Cu2SiCl6 (R3)

This crystal was built from Cu2SnCl6 (R3; itself a constructed crystal) by replacing Sn by Si.

Method
We optimised the atoms and lattice with plane-wave r2SCAN+D3(BJ) in our DFT code, keeping the symmetry. We then ran mTASK (VASP) on the result. For comparison we relaxed it with the hybrid HSE06+D3(BJ) (our DFT code) and rVV10 (our DFT code).

Computing times, on virtual CPUs of a shared AMD EPYC server
Method | k-points | One run
r2SCAN+D3(BJ) (our DFT code) | 6×6×6 | 98 s on 1 CPU
rVV10 (our DFT code) | 6×6×6 | 67 s on 1 CPU
r2SCAN+rVV10 (VASP) | 6×6×6 | not given
mTASK (VASP) | 6×6×6 | not given
HSE06+D3(BJ) (our DFT code) | 6×6×6 | 3.3 min on 6 CPUs
One run is the wall time to compute the 9-atom cell from scratch, at fixed geometry with those k-points, plus any analysis of its bands, orbitals and charges, which differs between methods.

HSE06+D3(BJ) (our DFT code): In tests on layered crystals, this functional made a layer's own lattice about 1% too small, and put the layers about 3% too close. mTASK is a more strongly nonlocal form of the meta-GGA TASK, made for the gaps of low-dimensional materials.

Structure
The crystal is trigonal (R3). Its primitive cell in POSCAR format:
Cu2SiCl6
1.0
0 -3.5447 -5.6385
-3.0698 1.7723 -5.6385
3.0698 1.7723 -5.6385
Cl Cu Si
6 2 1
Direct
0.3886 0.9754 0.6686
0.9754 0.6686 0.3886
0.6686 0.3886 0.9754
0.8245 0.2339 0.5072
0.2339 0.5072 0.8245
0.5072 0.8245 0.2339
0.0054 0.0054 0.0054
0.8533 0.8533 0.8533
0.599 0.599 0.599

Si has 6 Cl at 2.24 Å.

Stability
At 0 K, r2SCAN+D3(BJ) finds no imaginary vibration at the zone centre.

Properties
Property | r2SCAN+D3(BJ) | HSE06+D3(BJ) | rVV10 | mTASK
Band gap (eV) | 1.98 | 3.43 | 1.23 | 2.85
Formation energy (eV/atom) | −0.922 | −0.902 | −0.874 | n/a
Volume per atom (Å³) | 20.45 | 20.24 | 21.13 | n/a
Bulk modulus (GPa) | n/a | n/a | 26 | n/a
Harmonic-mean electron mass (m_e) | 0.593 | 0.572 | 0.468 | 0.985
Harmonic-mean hole mass (m_e) | n/a | 2.93 | n/a | n/a
Shear modulus (GPa) | n/a | n/a | 9 | n/a
Highest TO phonon at Γ (cm⁻¹) | 391 | 419 | 352 | n/a

In r2SCAN+D3(BJ) the gap is nearly direct; the valence edge is mainly Cu d and Cl p; the conduction edge is mainly Si s and Cl p.